Relaxed point defects in HfGeO4 (I41/a)

Each is one defect in a periodic cell, named by the atoms that it adds and removes. Nearby atoms may have rearranged, and its site needn't be the most stable one. Unless it was free, the lattice is the bulk crystal's, which may come from another functional.

Ga in place of one Ge atom (GaGe15Hf16O64, charge +1, atomic moments summing to 1.7 μB), relaxed in r2SCAN:
96
Lattice="-9.7084 0 0 0 -9.7084 0 -4.8542 -4.8542 10.5205" pbc="T T T"
O -5.986 -6.923 0.438
O -1.121 -6.921 0.445
O -8.585 -5.214 0.446
O -3.733 -5.211 0.437
O -5.972 -2.073 0.437
O -1.112 -2.063 0.45
O -8.577 -0.357 0.44
O -3.726 -0.359 0.44
Hf -9.708 -8.497 1.316
Hf -4.854 -8.494 1.313
Ge -7.286 -6.074 1.322
Ge -2.43 -6.065 1.309
Hf -9.706 -3.64 1.313
Hf -4.85 -3.641 1.311
Ge -7.275 -1.218 1.309
Ge -2.422 -1.211 1.313
O -6.425 -9.625 2.189
O -1.572 -9.616 2.19
O -8.141 -7.376 2.194
O -3.283 -7.362 2.191
O -6.425 -4.765 2.183
O -1.576 -4.758 2.181
O -8.132 -2.522 2.182
O -3.282 -2.509 2.192
O -8.86 -9.614 3.071
O -3.997 -9.602 3.067
O -10.559 -7.378 3.071
O -5.718 -7.378 3.061
O -8.855 -4.761 3.074
O -4.006 -4.75 3.071
O -10.555 -2.53 3.08
O -5.705 -2.526 3.068
Ge -9.71 -10.922 3.935
Ge -4.834 -10.928 3.914
Hf -7.279 -8.514 3.937
Hf -2.429 -8.477 3.939
Ge -9.705 -6.07 3.934
Ge -4.872 -6.061 3.915
Hf -7.28 -3.638 3.936
Hf -2.428 -3.642 3.937
O -3.533 -11.764 4.809
O -8.386 -11.749 4.811
O -11.004 -10.071 4.831
O -6.109 -10.069 4.82
O -8.416 -6.924 4.833
O -3.604 -6.925 4.822
O -11.031 -5.243 4.807
O -6.182 -5.23 4.802
O -8.334 -9.356 5.673
O -3.522 -9.338 5.712
O -6.189 -7.654 5.711
O -11.091 -7.641 5.68
O -8.411 -4.477 5.695
O -3.545 -4.483 5.698
O -11.009 -2.808 5.699
O -6.164 -2.804 5.701
Hf -12.129 -10.947 6.585
Hf -7.254 -10.916 6.563
Ga -9.707 -8.492 6.583
Ge -4.854 -8.493 6.557
Hf -12.158 -6.074 6.563
Hf -7.291 -6.046 6.586
Ge -9.709 -3.641 6.598
Ge -4.852 -3.641 6.578
O -8.86 -12.019 7.438
O -4.011 -12.039 7.449
O -5.687 -9.798 7.448
O -4.016 -7.193 7.45
O -10.554 -4.976 7.437
O -5.697 -4.953 7.445
O -10.569 -9.877 7.473
O -8.844 -7.118 7.477
O -11.275 -12.098 8.327
O -6.433 -12.028 8.342
O -12.965 -9.812 8.339
O -8.138 -9.786 8.316
O -11.279 -7.201 8.319
O -6.442 -7.179 8.337
O -12.982 -4.958 8.34
O -8.14 -4.894 8.326
Ge -12.141 -13.368 9.235
Ge -7.275 -13.331 9.23
Hf -9.725 -10.926 9.211
Hf -4.848 -10.922 9.215
Ge -12.133 -8.492 9.215
Ge -7.282 -8.496 9.211
Hf -9.688 -6.068 9.209
Hf -4.856 -6.067 9.213
O -10.821 -14.212 10.083
O -5.969 -14.2 10.079
O -13.449 -12.498 10.08
O -8.59 -12.488 10.086
O -10.819 -9.341 10.073
O -5.97 -9.346 10.07
O -13.444 -7.642 10.073
O -8.58 -7.641 10.085

Ga in place of one Ge atom (GaGe15Hf16O64, charge +3), loosely relaxed in r2SCAN:
96
Lattice="-9.7084 0 0 0 -9.7084 0 -4.8542 -4.8542 10.5205" pbc="T T T"
O -8.574 -5.226 0.403
O -3.689 -5.233 0.413
O -1.308 -2.207 0.379
O -6.05 -2.107 0.439
O -1.101 -6.955 0.45
O -5.965 -6.931 0.452
O -8.644 -0.421 0.451
O -3.765 -0.369 0.458
Hf -9.717 -8.533 1.323
Hf -4.866 -8.527 1.33
Ge -7.311 -6.108 1.312
Ge -2.412 -6.11 1.312
Hf -9.695 -3.69 1.323
Hf -4.887 -3.668 1.304
Ge -7.324 -1.242 1.327
Ge -2.487 -1.222 1.366
O -6.431 -9.663 2.182
O -1.548 -9.697 2.232
O -8.151 -7.403 2.193
O -3.28 -7.406 2.181
O -6.446 -4.796 2.152
O -1.554 -4.819 2.203
O -8.177 -2.545 2.196
O -3.328 -2.548 2.212
O -3.982 -9.663 3.028
O -5.712 -7.406 3.044
O -4.024 -4.786 3.043
O -5.728 -2.577 3.046
O -8.846 -9.642 3.089
O -10.579 -7.446 3.108
O -8.848 -4.805 3.055
O -10.595 -2.539 3.064
Ge -9.69 -10.981 3.92
Ge -4.828 -10.99 3.862
Hf -7.205 -8.583 3.912
Hf -2.515 -8.464 3.947
Ge -9.761 -6.068 3.888
Ge -4.892 -6.078 3.907
Hf -7.292 -3.671 3.93
Hf -2.436 -3.703 3.929
O -8.41 -11.847 4.813
O -3.519 -11.79 4.789
O -6.077 -10.132 4.774
O -3.623 -6.932 4.8
O -6.227 -5.279 4.795
O -11.032 -5.246 4.816
O -8.571 -7.036 4.873
O -10.82 -10.006 4.986
O -8.166 -9.418 5.65
O -3.581 -9.392 5.657
O -6.18 -7.66 5.693
O -8.409 -4.512 5.733
O -3.569 -4.513 5.664
O -11.038 -2.803 5.702
O -6.147 -2.841 5.665
Ga -9.662 -8.468 5.76
O -11.249 -7.69 5.754
Hf -12.282 -11.017 6.493
Hf -7.195 -10.965 6.493
Ge -4.856 -3.687 6.548
Ge -4.857 -8.504 6.556
Hf -12.149 -6.071 6.578
Hf -7.227 -6.059 6.557
Ge -9.696 -3.6 6.592
O -4.05 -12.065 7.425
O -8.941 -11.865 7.435
O -5.688 -9.828 7.441
O -4.04 -7.173 7.425
O -5.742 -4.929 7.447
O -8.938 -7.224 7.538
O -10.572 -4.908 7.462
O -9.341 -8.594 7.819
O -12.87 -9.798 8.235
O -11.292 -11.953 8.318
O -8.215 -9.462 8.311
O -6.444 -7.126 8.325
O -8.178 -4.953 8.319
O -13.028 -4.888 8.296
O -6.507 -12.002 8.357
O -11.367 -7.101 8.392
Ge -7.262 -13.4 9.198
Ge -12.144 -13.309 9.16
Hf -4.848 -10.929 9.189
Ge -12.146 -8.476 9.217
Hf -4.809 -6.05 9.177
Hf -9.799 -6.015 9.264
Hf -9.69 -11.049 9.354
Ge -7.155 -8.224 9.512
O -10.791 -9.382 9.97
O -10.879 -14.163 10.086
O -5.982 -14.25 10.084
O -8.573 -12.557 10.1
O -13.446 -12.5 10.062
O -5.992 -9.418 10.077
O -13.523 -7.697 10.057
O -8.685 -7.606 10.123

Ga in place of one Ge atom (GaGe15Hf16O64, charge +2, atomic moments summing to 0.9 μB), loosely relaxed in r2SCAN:
96
Lattice="-9.7084 0 0 0 -9.7084 0 -4.8542 -4.8542 10.5205" pbc="T T T"
O -1.113 -6.934 0.441
O -8.624 -5.222 0.424
O -3.735 -5.221 0.44
O -6.022 -2.09 0.416
O -1.234 -2.142 0.395
O -3.745 -0.389 0.442
O -5.989 -6.957 0.467
O -8.616 -0.395 0.454
Hf -9.713 -8.509 1.318
Hf -4.849 -8.534 1.331
Ge -7.312 -6.073 1.296
Ge -2.43 -6.095 1.307
Hf -9.726 -3.652 1.312
Hf -4.894 -3.657 1.317
Ge -7.3 -1.238 1.317
Ge -2.451 -1.221 1.349
O -6.43 -9.654 2.185
O -1.559 -9.656 2.22
O -8.15 -7.377 2.188
O -3.284 -7.384 2.203
O -6.44 -4.809 2.208
O -1.579 -4.785 2.182
O -8.151 -2.559 2.169
O -3.312 -2.54 2.191
O -3.977 -9.648 3.046
O -8.86 -9.64 3.075
O -10.574 -7.415 3.081
O -5.708 -7.42 3.073
O -8.871 -4.781 3.06
O -4.02 -4.771 3.064
O -5.729 -2.55 3.053
O -10.584 -2.518 3.068
Ge -4.847 -10.955 3.884
Hf -7.265 -8.543 3.915
Ge -9.729 -6.082 3.907
Ge -4.879 -6.082 3.907
Hf -7.3 -3.669 3.924
Hf -2.428 -3.688 3.924
Ge -9.726 -10.933 3.955
Hf -2.445 -8.488 3.963
O -8.402 -11.788 4.804
O -3.55 -11.795 4.798
O -6.108 -10.1 4.797
O -3.614 -6.943 4.826
O -11.04 -5.27 4.805
O -6.186 -5.254 4.807
O -10.958 -10.07 4.943
O -8.508 -6.997 4.857
O -8.266 -9.386 5.648
O -3.584 -9.379 5.671
O -11.16 -7.704 5.748
O -6.213 -7.66 5.71
O -8.423 -4.484 5.682
O -3.546 -4.503 5.684
O -11.028 -2.818 5.693
O -6.168 -2.833 5.679
Ga -9.52 -8.232 6.323
Hf -12.243 -11.005 6.49
Hf -7.238 -10.962 6.516
Ge -4.852 -3.668 6.544
Ge -4.861 -8.488 6.554
Hf -12.15 -6.082 6.575
Hf -7.269 -5.992 6.6
Ge -9.696 -3.62 6.597
O -8.876 -11.983 7.444
O -4.038 -12.045 7.414
O -4.032 -7.172 7.433
O -5.704 -9.789 7.453
O -8.827 -6.968 7.452
O -10.593 -4.906 7.451
O -5.701 -4.913 7.475
O -9.611 -9.455 7.915
O -12.842 -9.795 8.25
O -11.289 -11.972 8.306
O -8.174 -9.716 8.258
O -11.294 -7.173 8.345
O -6.432 -7.127 8.33
O -12.989 -4.931 8.328
O -8.142 -4.832 8.328
O -6.451 -11.974 8.356
Ge -12.121 -13.329 9.175
Ge -7.241 -13.314 9.232
Hf -4.83 -10.907 9.185
Ge -12.126 -8.469 9.242
Hf -9.71 -6.033 9.181
Hf -4.833 -6.039 9.207
Ge -7.243 -8.343 9.318
Hf -9.737 -11.015 9.351
O -6.03 -9.394 10.05
O -13.508 -7.679 10.048
O -10.823 -14.171 10.06
O -5.967 -14.207 10.097
O -13.432 -12.49 10.051
O -8.556 -12.502 10.135
O -8.685 -7.671 10.054
O -10.914 -9.414 10.154

Ga in place of one Ge atom (GaGe31Hf32O128, charge -1), relaxed in r2SCAN:
192
Lattice="9.7084 9.7084 0 -9.7084 9.7084 0 0 9.7084 10.5205" pbc="T T T"
O -1.119 2.787 0.446
O -3.733 4.493 0.448
O -5.976 7.643 0.448
O -1.124 7.641 0.443
O 3.736 7.645 0.449
O -8.59 9.349 0.446
O 1.109 9.345 0.446
O 5.971 9.347 0.449
O -5.971 12.498 0.45
O -1.108 12.5 0.446
O -3.736 14.2 0.449
O 1.123 14.204 0.443
O 1.118 4.488 0.451
O -3.745 9.342 0.453
O 3.744 12.502 0.453
O -1.118 17.357 0.452
Hf -4.855 6.068 1.315
Hf 0.001 6.07 1.311
Hf 4.854 6.068 1.315
Ge -2.427 8.498 1.311
Ge 2.42 8.496 1.308
Ge 7.282 8.502 1.322
Hf -4.856 10.924 1.319
Hf -0.001 10.922 1.31
Hf 4.856 10.921 1.319
Ge -7.283 13.343 1.322
Ge -2.421 13.348 1.308
Ge 2.425 13.347 1.311
Ge 7.283 13.348 1.318
Hf -0.002 15.775 1.311
Ge 2.424 18.205 1.319
Hf 0 20.631 1.319
O -1.58 4.958 2.177
O -3.28 7.189 2.182
O 1.575 7.185 2.18
O -6.427 9.798 2.187
O -1.573 9.803 2.183
O 3.273 9.804 2.178
O -8.131 12.03 2.183
O -3.274 12.04 2.178
O 1.572 12.041 2.183
O 6.426 12.045 2.187
O -6.431 14.658 2.181
O -1.576 14.659 2.18
O 3.279 14.654 2.182
O -3.278 16.895 2.181
O 1.58 16.885 2.177
O -1.578 19.522 2.184
O 0.851 4.947 3.078
O -0.85 7.188 3.075
O 4.002 7.186 3.077
O -3.992 9.805 3.073
O 0.851 9.805 3.076
O 5.701 9.807 3.079
O -5.701 12.037 3.08
O -0.851 12.039 3.076
O 3.992 12.039 3.073
O 8.859 12.05 3.068
O -4.002 14.659 3.078
O 0.85 14.656 3.075
O 5.701 14.663 3.072
O -0.852 16.897 3.078
O 4.007 16.889 3.072
O 0.849 19.503 3.068
Hf -2.427 6.068 3.943
Ge -4.84 8.489 3.933
Ge 0.001 8.496 3.944
Hf -2.425 10.924 3.943
Hf 2.424 10.92 3.944
Ge -4.857 13.349 3.946
Ge -0.001 13.348 3.944
Ge 4.84 13.355 3.933
Hf -7.281 15.773 3.946
Hf -2.428 15.78 3.947
Hf 2.427 15.776 3.943
Ge -4.852 18.204 3.946
Ge -0.002 18.208 3.958
Hf 2.42 20.611 3.971
Hf -2.42 20.65 3.971
Ge 0.002 23.053 3.958
O 1.31 7.645 4.811
O 3.539 9.344 4.81
O -1.306 9.351 4.812
O -3.539 12.5 4.81
O 1.305 12.493 4.812
O 6.128 12.503 4.81
O -6.159 14.211 4.807
O -1.311 14.199 4.811
O 3.533 14.196 4.809
O 8.402 14.219 4.803
O -3.55 17.341 4.808
O 1.306 17.333 4.803
O 6.175 17.356 4.809
O 3.581 19.049 4.81
O -1.319 19.05 4.815
O 1.318 22.211 4.814
O -1.306 6.929 5.706
O -3.535 10.076 5.709
O 1.306 10.07 5.707
O -6.149 11.785 5.711
O -1.307 11.775 5.707
O 3.535 11.769 5.709
O -8.4 14.932 5.705
O -3.543 14.923 5.714
O 1.306 14.915 5.706
O 6.161 14.929 5.697
O -6.166 16.63 5.714
O -1.308 16.621 5.706
O 3.547 16.624 5.697
O -3.559 19.768 5.711
O 1.369 19.756 5.679
O -1.37 21.506 5.678
Ge -0.001 6.071 6.576
Hf -2.427 8.497 6.575
Hf 2.425 8.496 6.575
Ge -4.85 10.923 6.575
Ge -0.001 10.922 6.575
Ge 4.851 10.922 6.575
Hf -2.425 13.349 6.575
Hf 2.426 13.347 6.575
Ge -4.855 15.776 6.58
Ge 0.001 15.774 6.576
Ge 4.854 15.776 6.57
Hf -2.408 18.21 6.595
Hf 2.421 18.224 6.555
Ga -0.001 20.631 6.576
Hf -2.421 23.039 6.555
Hf 2.408 23.051 6.594
O -0.854 9.615 7.443
O -3.993 12.228 7.445
O 0.853 12.229 7.443
O -0.846 14.458 7.442
O 4.001 14.465 7.437
O -8.862 17.096 7.442
O 0.863 17.073 7.439
O 5.707 17.087 7.437
O -5.716 19.325 7.444
O 4.01 19.323 7.445
O -4.01 21.939 7.445
O -0.863 24.19 7.439
O -5.702 14.469 7.453
O -4.008 17.083 7.453
O -0.877 19.261 7.472
O 0.874 22.002 7.47
O 1.571 9.617 8.339
O -1.571 12.228 8.338
O 3.277 12.233 8.34
O -3.274 14.455 8.341
O 1.579 14.462 8.34
O 6.419 14.471 8.343
O -1.581 17.05 8.341
O -6.435 17.098 8.341
O 3.289 17.082 8.343
O 8.13 17.091 8.341
O -3.298 19.325 8.347
O 1.579 19.315 8.335
O 6.432 19.32 8.339
O -1.579 21.948 8.334
O 3.297 21.937 8.347
O 1.58 24.212 8.34
Hf -0.003 8.498 9.207
Ge -2.427 10.922 9.205
Ge 2.427 10.922 9.207
Hf -4.854 13.349 9.207
Hf 0.003 13.347 9.207
Hf 4.858 13.35 9.204
Ge -7.276 15.791 9.217
Ge -2.433 15.761 9.218
Ge 2.427 15.78 9.204
Hf -4.855 18.204 9.207
Hf -0.02 18.211 9.179
Hf 4.851 18.203 9.203
Ge -2.422 20.634 9.191
Ge 2.422 20.628 9.193
Hf 0.02 23.051 9.179
Ge -2.427 25.482 9.205
O 1.117 11.773 10.074
O -1.117 14.913 10.078
O 3.736 14.924 10.073
O -3.741 16.623 10.078
O 1.115 16.623 10.071
O 5.972 16.628 10.073
O -5.974 19.78 10.076
O -1.128 19.781 10.082
O 3.733 19.779 10.073
O 8.591 19.78 10.073
O -3.734 21.483 10.072
O 1.127 21.48 10.082
O 5.974 21.481 10.075
O -1.115 24.638 10.071
O 3.74 24.638 10.078
O 1.116 26.348 10.078

Pd in place of one Ge atom (Ge15Hf16O64Pd, charge -2), loosely relaxed in r2SCAN:
96
Lattice="-9.7084 0 0 0 -9.7084 0 -4.8542 -4.8542 10.5205" pbc="T T T"
O -6.001 -6.953 0.417
O -3.711 -0.384 0.426
O -1.124 -6.927 0.474
O -8.62 -5.243 0.469
O -3.77 -5.231 0.455
O -5.943 -2.081 0.456
O -1.104 -2.067 0.458
O -8.583 -0.366 0.453
Hf -9.706 -8.498 1.334
Hf -4.836 -8.509 1.287
Ge -7.281 -6.084 1.304
Ge -2.442 -6.055 1.305
Hf -9.698 -3.647 1.302
Hf -4.859 -3.65 1.302
Ge -7.255 -1.22 1.292
Ge -2.41 -1.204 1.323
O -3.271 -2.533 2.148
O -6.41 -9.627 2.174
O -1.546 -9.636 2.229
O -8.139 -7.397 2.154
O -3.256 -7.383 2.178
O -6.429 -4.79 2.201
O -1.579 -4.752 2.174
O -8.123 -2.515 2.173
O -3.975 -9.611 3.034
O -5.708 -7.369 3.014
O -8.828 -9.611 3.083
O -10.545 -7.371 3.129
O -8.878 -4.712 3.067
O -4 -4.745 3.059
O -10.57 -2.5 3.077
O -5.687 -2.538 3.074
Ge -9.699 -10.914 3.932
Ge -4.787 -10.941 3.916
Ge -4.922 -6.034 3.898
Hf -2.417 -3.654 3.947
Hf -7.223 -8.531 3.957
Hf -2.474 -8.422 3.988
Ge -9.663 -6.052 3.96
Hf -7.283 -3.622 3.952
O -3.453 -11.758 4.749
O -8.224 -6.815 4.682
O -8.389 -11.756 4.8
O -6.046 -10.082 4.796
O -3.648 -6.874 4.778
O -10.996 -5.216 4.817
O -6.151 -5.148 4.809
O -10.876 -9.956 4.896
O -3.578 -9.409 5.695
O -8.029 -9.325 5.731
O -6.09 -7.592 5.668
O -8.418 -4.482 5.691
O -3.555 -4.447 5.709
O -10.995 -2.771 5.69
O -6.154 -2.784 5.702
O -11.442 -7.626 5.776
Pd -9.743 -8.476 6.046
Hf -7.28 -10.923 6.585
Ge -4.856 -8.518 6.555
Hf -7.316 -6.098 6.567
Hf -12.197 -6.044 6.598
Ge -9.725 -3.652 6.588
Ge -4.881 -3.646 6.602
Hf -12.106 -10.929 6.659
O -8.887 -7.063 7.319
O -8.853 -12.07 7.446
O -4.036 -12.028 7.446
O -10.603 -4.942 7.445
O -5.723 -9.79 7.469
O -4.046 -7.203 7.465
O -5.722 -4.964 7.457
O -10.695 -9.979 7.622
O -11.315 -12.18 8.34
O -6.468 -7.196 8.342
O -8.143 -4.927 8.322
O -6.41 -12.08 8.364
O -8.119 -9.905 8.362
O -13.061 -9.805 8.368
O -11.336 -7.131 8.38
O -13.053 -4.959 8.367
Ge -7.307 -8.548 9.148
Hf -9.687 -6.125 9.117
Ge -7.294 -13.363 9.225
Hf -9.784 -10.919 9.154
Hf -4.876 -10.938 9.216
Ge -12.119 -8.514 9.159
Hf -4.881 -6.11 9.209
Ge -12.161 -13.42 9.264
O -8.613 -7.693 10.018
O -10.829 -14.267 10.093
O -5.988 -14.225 10.102
O -13.473 -12.518 10.084
O -8.601 -12.515 10.086
O -10.885 -9.361 10.135
O -5.999 -9.354 10.081
O -13.439 -7.668 10.074

Pd in place of one Ge atom (Ge15Hf16O64Pd), loosely relaxed in r2SCAN:
96
Lattice="-9.7084 0 0 0 -9.7084 0 -4.8542 -4.8542 10.5205" pbc="T T T"
O -5.991 -6.928 0.425
O -3.746 -5.217 0.447
O -5.963 -2.066 0.448
O -3.72 -0.355 0.423
O -1.113 -6.922 0.454
O -8.602 -5.219 0.457
O -1.109 -2.066 0.457
O -8.6 -0.365 0.456
Hf -9.71 -8.498 1.334
Hf -4.856 -8.497 1.281
Ge -7.294 -6.089 1.311
Ge -2.426 -6.058 1.298
Hf -9.71 -3.642 1.304
Hf -4.855 -3.642 1.292
Ge -7.285 -1.227 1.297
Ge -2.418 -1.196 1.309
O -6.42 -9.635 2.17
O -1.562 -9.628 2.226
O -8.151 -7.366 2.225
O -3.292 -7.359 2.169
O -6.425 -4.778 2.168
O -1.574 -4.759 2.188
O -8.134 -2.53 2.186
O -3.284 -2.508 2.166
O -3.996 -9.597 3.032
O -5.717 -7.396 3.032
O -8.817 -9.624 3.085
O -10.605 -7.369 3.083
O -8.849 -4.786 3.088
O -4.024 -4.734 3.069
O -5.686 -2.551 3.069
O -10.567 -2.501 3.088
Ge -9.66 -10.941 3.937
Ge -4.79 -10.948 3.887
Hf -7.208 -8.58 3.945
Hf -2.504 -8.414 3.945
Ge -9.761 -6.053 3.934
Ge -4.922 -6.045 3.886
Hf -7.27 -3.654 3.943
Hf -2.44 -3.631 3.943
O -8.378 -11.812 4.816
O -3.431 -11.697 4.763
O -6.064 -10.119 4.791
O -3.647 -6.874 4.79
O -6.279 -5.296 4.763
O -11.037 -5.18 4.817
O -10.79 -9.874 4.894
O -8.63 -7.12 4.893
O -3.556 -9.354 5.685
O -6.154 -7.64 5.685
O -8.434 -4.554 5.686
O -3.578 -4.432 5.695
O -6.13 -2.851 5.694
O -10.983 -2.729 5.683
O -8.062 -9.419 5.755
O -11.357 -7.573 5.753
Pd -9.71 -8.497 6.119
Hf -7.214 -10.99 6.601
Hf -12.117 -10.885 6.592
Ge -4.856 -8.498 6.564
Hf -7.301 -6.109 6.592
Hf -12.207 -6.005 6.601
Ge -9.71 -3.643 6.553
Ge -4.856 -3.643 6.661
O -8.826 -12.081 7.442
O -3.989 -12.003 7.444
O -10.555 -9.764 7.399
O -8.863 -7.231 7.399
O -5.72 -4.993 7.443
O -10.594 -4.912 7.443
O -5.674 -9.812 7.461
O -4.036 -7.184 7.461
O -6.364 -12.12 8.342
O -11.276 -12.019 8.325
O -12.968 -9.799 8.341
O -6.451 -7.195 8.341
O -8.143 -4.975 8.325
O -13.055 -4.875 8.343
O -8.074 -9.904 8.37
O -11.344 -7.09 8.37
Ge -7.296 -13.379 9.213
Ge -12.125 -13.323 9.211
Hf -9.696 -10.9 9.171
Hf -4.843 -10.91 9.22
Ge -12.118 -8.471 9.173
Ge -7.303 -8.522 9.174
Hf -9.725 -6.092 9.172
Hf -4.868 -6.084 9.219
O -10.821 -9.335 10.048
O -8.598 -7.656 10.048
O -10.831 -14.209 10.063
O -5.989 -14.22 10.099
O -13.43 -12.482 10.098
O -8.59 -12.492 10.061
O -5.982 -9.343 10.08
O -13.437 -7.649 10.08

Pd in place of one Ge atom (Ge15Hf16O64Pd, charge +2, atomic moments summing to 1.8 μB), loosely relaxed in r2SCAN:
96
Lattice="-9.7084 0 0 0 -9.7084 0 -4.8542 -4.8542 10.5205" pbc="T T T"
O -1.131 -6.929 0.444
O -8.576 -5.199 0.415
O -3.707 -5.201 0.397
O -5.996 -2.079 0.399
O -1.13 -2.083 0.416
O -8.574 -0.353 0.444
O -5.992 -6.932 0.455
O -3.712 -0.349 0.455
Hf -9.706 -8.495 1.326
Hf -4.853 -8.495 1.347
Ge -7.29 -6.053 1.321
Ge -2.436 -6.068 1.315
Hf -9.706 -3.641 1.315
Hf -4.853 -3.64 1.299
Ge -7.269 -1.214 1.316
Ge -2.415 -1.227 1.323
O -6.422 -9.622 2.198
O -1.564 -9.627 2.181
O -8.14 -7.362 2.181
O -3.283 -7.369 2.198
O -1.562 -4.768 2.176
O -6.429 -4.744 2.171
O -8.143 -2.514 2.175
O -3.278 -2.536 2.172
O -3.98 -4.777 3.043
O -5.725 -2.505 3.043
O -8.862 -9.589 3.1
O -3.999 -9.624 3.078
O -10.552 -7.4 3.099
O -5.707 -7.366 3.078
O -8.858 -4.753 3.059
O -10.558 -2.528 3.058
Ge -9.732 -10.91 3.928
Ge -4.891 -10.911 3.929
Hf -7.289 -8.453 3.939
Hf -2.417 -8.536 3.94
Ge -9.683 -6.081 3.929
Ge -4.815 -6.077 3.929
Hf -2.408 -3.669 3.916
Hf -7.297 -3.612 3.915
O -3.623 -11.837 4.806
O -8.403 -11.713 4.813
O -11.092 -10.143 4.788
O -6.184 -10.042 4.823
O -3.524 -6.948 4.824
O -8.323 -6.847 4.788
O -11.012 -5.278 4.814
O -6.084 -5.153 4.806
O -3.562 -9.374 5.698
O -6.149 -7.619 5.699
O -3.511 -4.513 5.691
O -8.386 -4.433 5.693
O -11.031 -2.848 5.693
O -6.196 -2.77 5.691
O -8.45 -9.289 5.771
O -10.974 -7.706 5.774
Hf -12.233 -11.026 6.518
Hf -7.185 -5.965 6.519
Ge -4.854 -3.642 6.475
Hf -7.277 -10.911 6.555
Ge -4.854 -8.496 6.566
Hf -12.139 -6.08 6.556
Ge -9.708 -3.64 6.598
Pd -9.709 -8.496 7.033
O -4.063 -12.08 7.445
O -8.894 -11.98 7.441
O -10.604 -10.105 7.39
O -8.814 -6.886 7.39
O -10.522 -5.01 7.44
O -5.646 -4.913 7.445
O -5.744 -9.771 7.456
O -3.965 -7.221 7.457
O -11.298 -12.157 8.329
O -12.972 -9.847 8.312
O -8.33 -9.558 8.258
O -11.087 -7.431 8.259
O -6.445 -7.143 8.313
O -8.118 -4.834 8.33
O -6.521 -11.933 8.365
O -12.895 -5.058 8.365
Hf -4.863 -10.935 9.198
Ge -12.158 -8.557 9.239
Ge -7.258 -8.433 9.241
Hf -4.844 -6.056 9.198
Ge -12.166 -13.4 9.256
Ge -7.251 -13.299 9.258
Hf -9.764 -11.013 9.259
Hf -9.652 -5.978 9.259
O -10.815 -14.198 10.11
O -5.947 -14.191 10.071
O -13.468 -12.508 10.071
O -8.599 -12.498 10.111
O -10.82 -9.393 10.06
O -5.987 -9.356 10.051
O -13.428 -7.634 10.051
O -8.596 -7.596 10.062

Pd in place of one Ge atom (Ge15Hf16O64Pd, charge -4), loosely relaxed in r2SCAN:
96
Lattice="-9.7084 0 0 0 -9.7084 0 -4.8542 -4.8542 10.5205" pbc="T T T"
O -1.137 -6.938 0.437
O -8.525 -0.385 0.409
O -5.966 -6.923 0.482
O -8.621 -5.279 0.496
O -3.739 -5.237 0.458
O -5.879 -2.075 0.494
O -1.053 -2.059 0.461
O -3.706 -0.372 0.452
Hf -9.702 -8.505 1.303
Hf -4.853 -8.519 1.335
Ge -7.3 -6.111 1.349
Ge -2.407 -6.056 1.318
Hf -9.67 -3.668 1.303
Hf -4.849 -3.668 1.289
Ge -7.239 -1.259 1.292
Ge -2.382 -1.211 1.305
O -1.598 -9.553 2.138
O -1.598 -4.695 2.134
O -8.096 -2.575 2.147
O -6.417 -9.677 2.218
O -8.105 -7.468 2.17
O -3.287 -7.34 2.2
O -6.428 -4.792 2.178
O -3.283 -2.492 2.168
O -8.881 -9.664 3.023
O -10.549 -7.321 2.994
O -3.993 -9.588 3.051
O -5.721 -7.402 3.071
O -8.883 -4.825 3.109
O -4.004 -4.737 3.059
O -5.699 -2.561 3.089
O -10.547 -2.463 3.059
Ge -4.834 -10.923 3.897
Hf -2.42 -8.402 3.945
Ge -4.902 -6.049 3.896
Hf -2.438 -3.56 3.923
Ge -9.716 -10.884 4.033
Hf -7.344 -8.567 4.016
Hf -7.302 -3.692 3.958
Ge -9.775 -6.126 4.107
O -11.096 -10.025 4.731
O -8.428 -11.851 4.806
O -3.53 -11.734 4.78
O -6.086 -10.084 4.817
O -8.326 -6.906 4.783
O -3.622 -6.864 4.802
O -6.172 -5.203 4.783
O -11.03 -5.024 4.76
O -11.006 -7.263 5.419
O -8.336 -9.459 5.579
O -3.563 -9.291 5.659
O -6.182 -7.641 5.718
O -8.435 -4.54 5.691
O -3.56 -4.419 5.704
O -6.195 -2.807 5.722
O -10.975 -2.702 5.666
Hf -7.334 -10.854 6.535
Ge -4.86 -8.479 6.549
Hf -12.123 -5.979 6.537
Ge -9.697 -3.591 6.545
Hf -12.091 -10.841 6.596
Hf -7.374 -6.128 6.624
Ge -4.883 -3.627 6.637
Pd -10.531 -8.55 6.999
O -4.017 -11.983 7.417
O -10.358 -10.418 7.426
O -5.708 -9.773 7.444
O -3.966 -7.192 7.422
O -5.719 -5.004 7.418
O -10.565 -4.87 7.407
O -8.694 -12.193 7.499
O -8.835 -7.046 7.549
O -13.127 -4.824 8.296
O -11.287 -12.191 8.406
O -6.327 -12.077 8.359
O -12.972 -9.875 8.366
O -8.075 -9.903 8.381
O -6.383 -7.219 8.352
O -8.083 -4.914 8.373
O -11.467 -6.697 8.56
Ge -11.993 -8.429 8.928
Ge -7.24 -13.324 9.215
Hf -9.724 -10.992 9.217
Hf -4.82 -10.919 9.197
Ge -7.28 -8.533 9.16
Hf -9.62 -6.073 9.18
Hf -4.805 -6.121 9.188
Ge -12.153 -13.43 9.276
O -10.813 -9.329 10.034
O -13.383 -7.724 9.998
O -10.81 -14.22 10.149
O -5.936 -14.231 10.071
O -13.455 -12.51 10.106
O -8.556 -12.521 10.125
O -5.958 -9.353 10.069
O -8.525 -7.667 10.102
